Relaxed structures from a DFT study of Ir(C2H4)Cp adsorbed on Ir(111)

They can include metastable forms and reference structures, such as a clean host or a free molecule. Learned potentials proposed many of the starting structures, and made any amorphous part.

A slab (C7H9Ir97), relaxed in rev-vdW-DF2 with the first 64 atoms held:
113
Lattice="10.9144 0 0 -5.4572 9.4522 0 0 0 30" pbc="T T F"
Ir 1.364 0.788 6
Ir 4.093 0.788 6
Ir 6.822 0.788 6
Ir 9.55 0.788 6
Ir 0 3.151 6
Ir 2.729 3.151 6
Ir 5.457 3.151 6
Ir 8.186 3.151 6
Ir -1.364 5.514 6
Ir 1.364 5.514 6
Ir 4.093 5.514 6
Ir 6.822 5.514 6
Ir -2.729 7.877 6
Ir 0 7.877 6
Ir 2.729 7.877 6
Ir 5.457 7.877 6
Ir 0 0 8.228
Ir 2.729 0 8.228
Ir 5.457 0 8.228
Ir 8.186 0 8.228
Ir -1.364 2.363 8.228
Ir 1.364 2.363 8.228
Ir 4.093 2.363 8.228
Ir 6.822 2.363 8.228
Ir -2.729 4.726 8.228
Ir 0 4.726 8.228
Ir 2.729 4.726 8.228
Ir 5.457 4.726 8.228
Ir -4.093 7.089 8.228
Ir -1.364 7.089 8.228
Ir 1.364 7.089 8.228
Ir 4.093 7.089 8.228
Ir 0 1.575 10.456
Ir 2.729 1.575 10.456
Ir 5.457 1.575 10.456
Ir 8.186 1.575 10.456
Ir -1.364 3.938 10.456
Ir 1.364 3.938 10.456
Ir 4.093 3.938 10.456
Ir 6.822 3.938 10.456
Ir -2.729 6.301 10.456
Ir 0 6.301 10.456
Ir 2.729 6.301 10.456
Ir 5.457 6.301 10.456
Ir -4.093 8.665 10.456
Ir -1.364 8.665 10.456
Ir 1.364 8.665 10.456
Ir 4.093 8.665 10.456
Ir 1.364 0.788 12.684
Ir 4.093 0.788 12.684
Ir 6.822 0.788 12.684
Ir 9.55 0.788 12.684
Ir 0 3.151 12.684
Ir 2.729 3.151 12.684
Ir 5.457 3.151 12.684
Ir 8.186 3.151 12.684
Ir -1.364 5.514 12.684
Ir 1.364 5.514 12.684
Ir 4.093 5.514 12.684
Ir 6.822 5.514 12.684
Ir -2.729 7.877 12.684
Ir 0 7.877 12.684
Ir 2.729 7.877 12.684
Ir 5.457 7.877 12.684
Ir 0.006 0.011 14.907
Ir 2.727 0.005 14.899
Ir 8.196 0.004 14.891
Ir -1.342 2.364 14.927
Ir 1.357 2.367 14.928
Ir 4.093 2.363 14.897
Ir 6.832 2.365 14.899
Ir -2.712 4.718 14.919
Ir 0.004 4.713 14.906
Ir 2.72 4.715 14.909
Ir 5.457 4.722 14.904
Ir -4.084 7.084 14.903
Ir -1.356 7.082 14.909
Ir 1.367 7.077 14.909
Ir 4.098 7.087 14.894
Ir 0.004 9.45 14.895
Ir 2.763 1.569 17.079
Ir 5.474 1.567 17.084
Ir 8.181 1.566 17.075
Ir -1.378 3.948 17.146
Ir 4.102 3.931 17.084
Ir 6.822 3.929 17.084
Ir -2.744 6.313 17.082
Ir 0.013 6.302 17.092
Ir 2.763 6.305 17.073
Ir 5.465 6.3 17.083
Ir -4.076 8.648 17.076
Ir 4.09 8.649 17.073
Ir -1.354 8.671 17.076
Ir 1.379 8.669 17.069
Ir 0.022 1.548 17.165
Ir 1.394 3.924 17.182
C 0.066 1.599 19.271
Ir -0.078 4.757 19.282
H 10.538 0.644 19.611
H 1.12 1.618 19.592
H 9.133 2.669 19.622
H 0.657 7.744 19.591
C -0.705 2.759 19.84
C 0.459 6.837 20.158
H 2.49 5.895 20.31
H -1.771 6.919 20.456
C 1.432 5.872 20.561
C -0.827 6.408 20.633
H -0.595 2.735 20.939
C 0.765 4.856 21.315
C -0.641 5.199 21.365
H 1.239 3.994 21.774
H -1.424 4.638 21.867

A slab (C7H9Ir97), relaxed in rev-vdW-DF2 with the first 64 atoms held:
113
Lattice="10.9144 0 0 -5.4572 9.4522 0 0 0 30" pbc="T T F"
Ir 1.364 0.788 6
Ir 4.093 0.788 6
Ir 6.822 0.788 6
Ir 9.55 0.788 6
Ir 0 3.151 6
Ir 2.729 3.151 6
Ir 5.457 3.151 6
Ir 8.186 3.151 6
Ir -1.364 5.514 6
Ir 1.364 5.514 6
Ir 4.093 5.514 6
Ir 6.822 5.514 6
Ir -2.729 7.877 6
Ir 0 7.877 6
Ir 2.729 7.877 6
Ir 5.457 7.877 6
Ir 0 0 8.228
Ir 2.729 0 8.228
Ir 5.457 0 8.228
Ir 8.186 0 8.228
Ir -1.364 2.363 8.228
Ir 1.364 2.363 8.228
Ir 4.093 2.363 8.228
Ir 6.822 2.363 8.228
Ir -2.729 4.726 8.228
Ir 0 4.726 8.228
Ir 2.729 4.726 8.228
Ir 5.457 4.726 8.228
Ir -4.093 7.089 8.228
Ir -1.364 7.089 8.228
Ir 1.364 7.089 8.228
Ir 4.093 7.089 8.228
Ir 0 1.575 10.456
Ir 2.729 1.575 10.456
Ir 5.457 1.575 10.456
Ir 8.186 1.575 10.456
Ir -1.364 3.938 10.456
Ir 1.364 3.938 10.456
Ir 4.093 3.938 10.456
Ir 6.822 3.938 10.456
Ir -2.729 6.301 10.456
Ir 0 6.301 10.456
Ir 2.729 6.301 10.456
Ir 5.457 6.301 10.456
Ir -4.093 8.665 10.456
Ir -1.364 8.665 10.456
Ir 1.364 8.665 10.456
Ir 4.093 8.665 10.456
Ir 1.364 0.788 12.684
Ir 4.093 0.788 12.684
Ir 6.822 0.788 12.684
Ir 9.55 0.788 12.684
Ir 0 3.151 12.684
Ir 2.729 3.151 12.684
Ir 5.457 3.151 12.684
Ir 8.186 3.151 12.684
Ir -1.364 5.514 12.684
Ir 1.364 5.514 12.684
Ir 4.093 5.514 12.684
Ir 6.822 5.514 12.684
Ir -2.729 7.877 12.684
Ir 0 7.877 12.684
Ir 2.729 7.877 12.684
Ir 5.457 7.877 12.684
Ir 2.716 0.001 14.911
Ir 5.471 -0.001 14.883
Ir 1.385 2.349 14.916
Ir 4.086 2.349 14.913
Ir -1.35 2.361 14.902
Ir 6.821 2.364 14.897
Ir -2.719 4.737 14.912
Ir 0.006 4.72 14.898
Ir 2.732 4.715 14.9
Ir 5.461 4.723 14.905
Ir -4.078 7.093 14.929
Ir -1.361 7.091 14.896
Ir 1.358 7.078 14.917
Ir 4.1 7.085 14.904
Ir -5.434 9.445 14.911
Ir 2.73 9.445 14.907
Ir -1.333 8.687 17.015
Ir -0.009 1.582 17.07
Ir 5.489 1.577 17.067
Ir 8.197 1.571 17.082
Ir -1.353 3.919 17.08
Ir 1.379 3.932 17.09
Ir 4.097 3.928 17.09
Ir 6.833 3.932 17.08
Ir -2.72 6.269 17.12
Ir 2.742 6.286 17.088
Ir 5.453 6.28 17.089
Ir 1.393 8.664 17.093
Ir 4.09 8.651 17.081
Ir 2.761 1.538 17.237
Ir 0.026 6.281 17.155
Ir -4.115 8.659 17.178
C 2.669 0.747 19.244
Ir -1.285 7.437 19.186
C -3.814 9.072 19.258
H -4.815 9.36 19.617
H 2.34 1.657 19.781
H -1.332 4.766 19.892
C 3.854 0.134 19.95
H 4.772 0.697 20.129
H 0.833 6.003 20.114
C -3.207 7.994 20.104
C -1.276 5.669 20.507
H -3.813 7.161 20.464
C -0.055 6.365 20.638
C -2.061 8.525 20.81
H -2.045 5.75 21.279
H 0.147 6.977 21.52
H -1.694 8.257 21.801

A slab (C7H9Ir97), relaxed in rev-vdW-DF2 with the first 64 atoms held:
113
Lattice="10.9144 0 0 -5.4572 9.4522 0 0 0 30" pbc="T T F"
Ir 1.364 0.788 6
Ir 4.093 0.788 6
Ir 6.822 0.788 6
Ir 9.55 0.788 6
Ir 0 3.151 6
Ir 2.729 3.151 6
Ir 5.457 3.151 6
Ir 8.186 3.151 6
Ir -1.364 5.514 6
Ir 1.364 5.514 6
Ir 4.093 5.514 6
Ir 6.822 5.514 6
Ir -2.729 7.877 6
Ir 0 7.877 6
Ir 2.729 7.877 6
Ir 5.457 7.877 6
Ir 0 0 8.228
Ir 2.729 0 8.228
Ir 5.457 0 8.228
Ir 8.186 0 8.228
Ir -1.364 2.363 8.228
Ir 1.364 2.363 8.228
Ir 4.093 2.363 8.228
Ir 6.822 2.363 8.228
Ir -2.729 4.726 8.228
Ir 0 4.726 8.228
Ir 2.729 4.726 8.228
Ir 5.457 4.726 8.228
Ir -4.093 7.089 8.228
Ir -1.364 7.089 8.228
Ir 1.364 7.089 8.228
Ir 4.093 7.089 8.228
Ir 0 1.575 10.456
Ir 2.729 1.575 10.456
Ir 5.457 1.575 10.456
Ir 8.186 1.575 10.456
Ir -1.364 3.938 10.456
Ir 1.364 3.938 10.456
Ir 4.093 3.938 10.456
Ir 6.822 3.938 10.456
Ir -2.729 6.301 10.456
Ir 0 6.301 10.456
Ir 2.729 6.301 10.456
Ir 5.457 6.301 10.456
Ir -4.093 8.665 10.456
Ir -1.364 8.665 10.456
Ir 1.364 8.665 10.456
Ir 4.093 8.665 10.456
Ir 1.364 0.788 12.684
Ir 4.093 0.788 12.684
Ir 6.822 0.788 12.684
Ir 9.55 0.788 12.684
Ir 0 3.151 12.684
Ir 2.729 3.151 12.684
Ir 5.457 3.151 12.684
Ir 8.186 3.151 12.684
Ir -1.364 5.514 12.684
Ir 1.364 5.514 12.684
Ir 4.093 5.514 12.684
Ir 6.822 5.514 12.684
Ir -2.729 7.877 12.684
Ir 0 7.877 12.684
Ir 2.729 7.877 12.684
Ir 5.457 7.877 12.684
Ir 0.007 0.001 14.909
Ir 8.184 0.001 14.898
Ir -1.36 2.376 14.91
Ir 1.364 2.36 14.899
Ir 4.094 2.355 14.892
Ir 6.825 2.365 14.903
Ir -2.712 4.733 14.928
Ir -0.018 4.717 14.907
Ir 2.729 4.72 14.895
Ir 5.465 4.729 14.889
Ir -4.067 7.075 14.924
Ir -1.369 7.077 14.925
Ir 1.356 7.079 14.899
Ir 4.1 7.091 14.897
Ir -2.732 9.433 14.894
Ir -0.01 9.432 14.909
Ir 0.013 1.567 17.083
Ir 2.739 1.573 17.079
Ir 5.462 1.562 17.082
Ir 8.192 1.565 17.075
Ir 1.387 3.921 17.079
Ir 4.097 3.925 17.075
Ir 6.791 3.902 17.057
Ir 0.097 6.263 17.081
Ir 2.756 6.291 17.076
Ir 5.449 6.3 17.072
Ir -4.107 8.673 17.083
Ir -1.367 8.721 17.13
Ir 1.398 8.66 17.077
Ir 4.102 8.662 17.082
Ir -1.339 3.932 17.204
Ir -2.769 6.269 17.307
Ir -1.08 7.295 19.196
C -1.721 4.401 19.253
H 6.988 4.804 19.334
C -2.943 5.309 19.258
H -1.892 3.406 19.707
H 1.273 8.649 19.718
H 4.585 0.424 20.066
C -0.731 5.209 20.05
H 0.295 4.878 20.216
C -2.689 6.356 20.288
C 0.502 8.214 20.364
C -0.712 8.921 20.573
H -3.478 6.996 20.686
C -1.433 6.084 20.937
H 0.895 7.527 21.118
H -1.275 8.793 21.501
H -1.084 6.487 21.886

A slab (C7H9Ir97), relaxed in rev-vdW-DF2 with the first 64 atoms held:
113
Lattice="10.9144 0 0 -5.4572 9.4522 0 0 0 30" pbc="T T F"
Ir 1.364 0.788 6
Ir 4.093 0.788 6
Ir 6.822 0.788 6
Ir 9.55 0.788 6
Ir 0 3.151 6
Ir 2.729 3.151 6
Ir 5.457 3.151 6
Ir 8.186 3.151 6
Ir -1.364 5.514 6
Ir 1.364 5.514 6
Ir 4.093 5.514 6
Ir 6.822 5.514 6
Ir -2.729 7.877 6
Ir 0 7.877 6
Ir 2.729 7.877 6
Ir 5.457 7.877 6
Ir 0 0 8.228
Ir 2.729 0 8.228
Ir 5.457 0 8.228
Ir 8.186 0 8.228
Ir -1.364 2.363 8.228
Ir 1.364 2.363 8.228
Ir 4.093 2.363 8.228
Ir 6.822 2.363 8.228
Ir -2.729 4.726 8.228
Ir 0 4.726 8.228
Ir 2.729 4.726 8.228
Ir 5.457 4.726 8.228
Ir -4.093 7.089 8.228
Ir -1.364 7.089 8.228
Ir 1.364 7.089 8.228
Ir 4.093 7.089 8.228
Ir 0 1.575 10.456
Ir 2.729 1.575 10.456
Ir 5.457 1.575 10.456
Ir 8.186 1.575 10.456
Ir -1.364 3.938 10.456
Ir 1.364 3.938 10.456
Ir 4.093 3.938 10.456
Ir 6.822 3.938 10.456
Ir -2.729 6.301 10.456
Ir 0 6.301 10.456
Ir 2.729 6.301 10.456
Ir 5.457 6.301 10.456
Ir -4.093 8.665 10.456
Ir -1.364 8.665 10.456
Ir 1.364 8.665 10.456
Ir 4.093 8.665 10.456
Ir 1.364 0.788 12.684
Ir 4.093 0.788 12.684
Ir 6.822 0.788 12.684
Ir 9.55 0.788 12.684
Ir 0 3.151 12.684
Ir 2.729 3.151 12.684
Ir 5.457 3.151 12.684
Ir 8.186 3.151 12.684
Ir -1.364 5.514 12.684
Ir 1.364 5.514 12.684
Ir 4.093 5.514 12.684
Ir 6.822 5.514 12.684
Ir -2.729 7.877 12.684
Ir 0 7.877 12.684
Ir 2.729 7.877 12.684
Ir 5.457 7.877 12.684
Ir 0.003 0.017 14.919
Ir 5.459 0 14.9
Ir 8.195 0.023 14.92
Ir -1.35 2.367 14.907
Ir 1.359 2.352 14.906
Ir 4.091 2.359 14.902
Ir 6.831 2.372 14.925
Ir 0.005 4.725 14.887
Ir 2.733 4.718 14.899
Ir 5.466 4.726 14.895
Ir 8.188 4.717 14.901
Ir -4.085 7.084 14.92
Ir -1.373 7.083 14.916
Ir 1.365 7.088 14.892
Ir 4.103 7.095 14.894
Ir -2.732 9.448 14.9
Ir 8.171 1.545 17.109
Ir 2.73 1.563 17.085
Ir 5.428 1.557 17.083
Ir 1.389 3.942 17.067
Ir 4.104 3.929 17.078
Ir -1.306 3.953 17.067
Ir -2.728 6.273 17.13
Ir 0.038 6.308 17.071
Ir 2.739 6.294 17.083
Ir 5.448 6.299 17.075
Ir 1.363 8.64 17.079
Ir 4.103 8.626 17.076
Ir -4.081 8.661 17.09
Ir -1.362 8.657 17.086
Ir -0.01 1.583 17.213
Ir 6.791 3.911 17.162
H 8.108 1.573 18.926
C -0.594 1.857 19.249
Ir -2.543 4.414 19.236
C 8.888 2.34 19.417
H -0.464 0.867 19.722
H 0.12 2.567 19.693
H -2.977 7.411 19.749
C -2.867 6.451 20.247
H 8.516 2.062 20.427
H 5.931 5.706 20.376
H -0.636 6.282 20.529
C 6.983 5.563 20.613
C -1.627 5.861 20.682
C 7.545 4.445 21.301
C -1.935 4.632 21.343
H 6.989 3.609 21.715
H -1.212 3.959 21.797

A slab (C7H9Ir97), relaxed in rev-vdW-DF2 with the first 64 atoms held:
113
Lattice="10.9144 0 0 -5.4572 9.4522 0 0 0 30" pbc="T T F"
Ir 1.364 0.788 6
Ir 4.093 0.788 6
Ir 6.822 0.788 6
Ir 9.55 0.788 6
Ir 0 3.151 6
Ir 2.729 3.151 6
Ir 5.457 3.151 6
Ir 8.186 3.151 6
Ir -1.364 5.514 6
Ir 1.364 5.514 6
Ir 4.093 5.514 6
Ir 6.822 5.514 6
Ir -2.729 7.877 6
Ir 0 7.877 6
Ir 2.729 7.877 6
Ir 5.457 7.877 6
Ir 0 0 8.228
Ir 2.729 0 8.228
Ir 5.457 0 8.228
Ir 8.186 0 8.228
Ir -1.364 2.363 8.228
Ir 1.364 2.363 8.228
Ir 4.093 2.363 8.228
Ir 6.822 2.363 8.228
Ir -2.729 4.726 8.228
Ir 0 4.726 8.228
Ir 2.729 4.726 8.228
Ir 5.457 4.726 8.228
Ir -4.093 7.089 8.228
Ir -1.364 7.089 8.228
Ir 1.364 7.089 8.228
Ir 4.093 7.089 8.228
Ir 0 1.575 10.456
Ir 2.729 1.575 10.456
Ir 5.457 1.575 10.456
Ir 8.186 1.575 10.456
Ir -1.364 3.938 10.456
Ir 1.364 3.938 10.456
Ir 4.093 3.938 10.456
Ir 6.822 3.938 10.456
Ir -2.729 6.301 10.456
Ir 0 6.301 10.456
Ir 2.729 6.301 10.456
Ir 5.457 6.301 10.456
Ir -4.093 8.665 10.456
Ir -1.364 8.665 10.456
Ir 1.364 8.665 10.456
Ir 4.093 8.665 10.456
Ir 1.364 0.788 12.684
Ir 4.093 0.788 12.684
Ir 6.822 0.788 12.684
Ir 9.55 0.788 12.684
Ir 0 3.151 12.684
Ir 2.729 3.151 12.684
Ir 5.457 3.151 12.684
Ir 8.186 3.151 12.684
Ir -1.364 5.514 12.684
Ir 1.364 5.514 12.684
Ir 4.093 5.514 12.684
Ir 6.822 5.514 12.684
Ir -2.729 7.877 12.684
Ir 0 7.877 12.684
Ir 2.729 7.877 12.684
Ir 5.457 7.877 12.684
Ir 1.369 2.35 14.896
Ir -1.361 2.36 14.898
Ir 4.091 2.353 14.896
Ir 6.822 2.362 14.89
Ir -2.722 4.724 14.886
Ir 0.003 4.733 14.901
Ir 2.729 4.726 14.894
Ir 5.465 4.732 14.896
Ir -1.378 7.097 14.904
Ir 1.36 7.084 14.902
Ir 4.107 7.092 14.896
Ir -5.439 9.442 14.913
Ir 0.005 9.447 14.887
Ir 2.732 9.451 14.898
Ir -4.08 7.111 14.951
Ir -2.741 9.43 14.952
Ir -0.009 1.592 17.065
Ir 2.74 1.61 17.074
Ir 5.47 1.571 17.072
Ir 8.184 1.577 17.081
Ir -1.353 3.925 17.071
Ir 1.375 3.94 17.081
Ir 4.098 3.936 17.085
Ir 6.831 3.929 17.072
Ir -2.741 6.231 17.112
Ir -0.005 6.304 17.1
Ir 2.734 6.292 17.081
Ir 5.433 6.275 17.074
Ir -1.31 8.708 17.114
Ir 1.381 8.661 17.072
Ir 4.074 8.663 17.066
Ir -4.095 8.667 17.527
Ir -2.182 7.553 19.249
C 1.285 0.103 19.541
H 0.795 1.081 19.535
H 4.92 8.249 19.538
C 6.013 8.304 19.543
H -0.795 5.267 19.81
H 0.489 7.428 19.814
C -4.101 7.346 20.344
C -2.942 9.333 20.341
C -1.13 6.097 20.437
C -0.401 7.324 20.439
H 3.207 0.678 20.608
H 6.46 6.351 20.614
C -3.101 8.095 21.065
H -1.703 5.793 21.318
H -0.409 7.969 21.322
H -2.585 7.796 21.977

A slab (C7H9Ir97), relaxed in rev-vdW-DF2 with the first 64 atoms held:
113
Lattice="10.9144 0 0 -5.4572 9.4522 0 0 0 30" pbc="T T F"
Ir 1.364 0.788 6
Ir 4.093 0.788 6
Ir 6.822 0.788 6
Ir 9.55 0.788 6
Ir 0 3.151 6
Ir 2.729 3.151 6
Ir 5.457 3.151 6
Ir 8.186 3.151 6
Ir -1.364 5.514 6
Ir 1.364 5.514 6
Ir 4.093 5.514 6
Ir 6.822 5.514 6
Ir -2.729 7.877 6
Ir 0 7.877 6
Ir 2.729 7.877 6
Ir 5.457 7.877 6
Ir 0 0 8.228
Ir 2.729 0 8.228
Ir 5.457 0 8.228
Ir 8.186 0 8.228
Ir -1.364 2.363 8.228
Ir 1.364 2.363 8.228
Ir 4.093 2.363 8.228
Ir 6.822 2.363 8.228
Ir -2.729 4.726 8.228
Ir 0 4.726 8.228
Ir 2.729 4.726 8.228
Ir 5.457 4.726 8.228
Ir -4.093 7.089 8.228
Ir -1.364 7.089 8.228
Ir 1.364 7.089 8.228
Ir 4.093 7.089 8.228
Ir 0 1.575 10.456
Ir 2.729 1.575 10.456
Ir 5.457 1.575 10.456
Ir 8.186 1.575 10.456
Ir -1.364 3.938 10.456
Ir 1.364 3.938 10.456
Ir 4.093 3.938 10.456
Ir 6.822 3.938 10.456
Ir -2.729 6.301 10.456
Ir 0 6.301 10.456
Ir 2.729 6.301 10.456
Ir 5.457 6.301 10.456
Ir -4.093 8.665 10.456
Ir -1.364 8.665 10.456
Ir 1.364 8.665 10.456
Ir 4.093 8.665 10.456
Ir 1.364 0.788 12.684
Ir 4.093 0.788 12.684
Ir 6.822 0.788 12.684
Ir 9.55 0.788 12.684
Ir 0 3.151 12.684
Ir 2.729 3.151 12.684
Ir 5.457 3.151 12.684
Ir 8.186 3.151 12.684
Ir -1.364 5.514 12.684
Ir 1.364 5.514 12.684
Ir 4.093 5.514 12.684
Ir 6.822 5.514 12.684
Ir -2.729 7.877 12.684
Ir 0 7.877 12.684
Ir 2.729 7.877 12.684
Ir 5.457 7.877 12.684
Ir 1.348 2.351 14.916
Ir 4.083 2.367 14.909
Ir 6.823 2.361 14.897
Ir 9.547 2.35 14.886
Ir 0.009 4.726 14.886
Ir 2.743 4.74 14.909
Ir 5.464 4.743 14.906
Ir 8.182 4.727 14.888
Ir -1.358 7.083 14.894
Ir 1.387 7.09 14.9
Ir 4.106 7.098 14.94
Ir 6.796 7.076 14.931
Ir -2.742 9.436 14.901
Ir 0.008 9.447 14.894
Ir 2.754 9.438 14.915
Ir 5.452 9.431 14.918
Ir 2.728 1.574 17.093
Ir 5.464 1.564 17.077
Ir 8.183 1.59 17.073
Ir -0.018 1.666 17.117
Ir -1.351 3.94 17.071
Ir 1.372 3.944 17.076
Ir 4.109 3.897 17.06
Ir 6.851 3.913 17.073
Ir -2.683 6.267 17.074
Ir 0.006 6.29 17.071
Ir 2.713 6.316 17.134
Ir -3.97 8.594 17.079
Ir -1.319 8.656 17.074
Ir 1.355 8.679 17.063
Ir 5.508 6.267 17.313
Ir 4.064 8.689 17.29
Ir 0.621 0.156 19.096
C 4.481 5.768 19.231
C 3.222 6.555 19.166
C 3.663 7.994 19.311
H 4.481 4.7 19.483
C 5.601 6.636 19.477
H 2.379 6.213 19.784
H 2.937 8.671 19.775
H 3.054 1.195 19.914
H 6.543 6.269 19.889
C 5.045 7.981 19.91
C 2.02 1.316 20.25
H 1.677 2.353 20.311
H 5.036 8.042 21.014
C 1.415 0.308 21.053
H -3.478 8.865 21.329
H 0.616 0.576 21.754
